Relaxed surfaces of HfAl8C7 (R-3m)

Miller indices refer to the conventional cell with roughly a = 3.3 Å, c = 115.6 Å. A slab's termination, or an adsorbate's site, needn't be the most stable one. Unless it was free, the lattice is the bulk crystal's, which may come from another functional.

A (0001) slab (16 Al, 14 C and 2 Hf atoms), relaxed in r2SCAN with the first 24 atoms held:
32
Lattice="3.3305 0 0 -1.6652 2.8843 0 0 0 51.7288" pbc="T T F"
Al 1.665 0.961 11.745
C 1.665 0.961 13.659
Al 0 0 14
Al 1.665 0.961 15.825
C 0 0 16.162
Al 0 0 18.078
C 1.665 0.961 19.069
Al 0 1.923 20.068
C 0 1.923 21.982
Al 1.665 0.961 22.331
Al 0 1.923 24.163
C 1.665 0.961 24.482
Al 1.665 0.961 26.415
C 0 1.923 27.324
Hf 0 0 28.696
C 1.665 0.961 30.027
Hf 0 1.923 31.358
C 0 0 32.729
Al 1.665 0.961 33.639
C 1.665 0.961 35.572
Al 0 0 35.89
Al 1.665 0.961 37.722
C 0 0 38.072
Al 0 0 39.986
Al 0 0 7.59
C 0 1.923 7.812
Al 0 1.923 9.751
C 0 0 10.751
C 1.665 0.961 40.982
Al 0 1.923 41.979
C 0 1.923 43.92
Al 1.665 0.961 44.142

A (0001) slab (16 Al, 14 C and 2 Hf atoms), relaxed in r2SCAN with the first 24 atoms held:
32
Lattice="3.3305 0 0 -1.6652 2.8843 0 0 0 51.722" pbc="T T F"
Al 1.665 0.961 11.753
C 1.665 0.961 13.669
Al 0 0 14.007
Al 1.665 0.961 15.832
C 0 0 16.172
Al 0 0 18.087
C 1.665 0.961 19.082
Al 0 1.923 20.076
C 0 1.923 21.991
Al 1.665 0.961 22.331
Al 0 1.923 24.156
C 1.665 0.961 24.494
Al 1.665 0.961 26.41
C 0 1.923 27.4
Al 0 0 28.399
C 0 0 30.313
Al 0 1.923 30.663
Al 0 0 32.495
C 0 1.923 32.814
Al 0 1.923 34.746
C 0 0 35.656
Hf 1.665 0.961 37.027
C 0 1.923 38.358
Hf 0 0 39.689
Al 0 0 7.597
C 0 1.923 7.821
Al 0 1.923 9.759
C 0 0 10.761
C 1.665 0.961 41.061
Al 0 1.923 41.975
C 0 1.923 43.933
Al 1.665 0.961 44.14
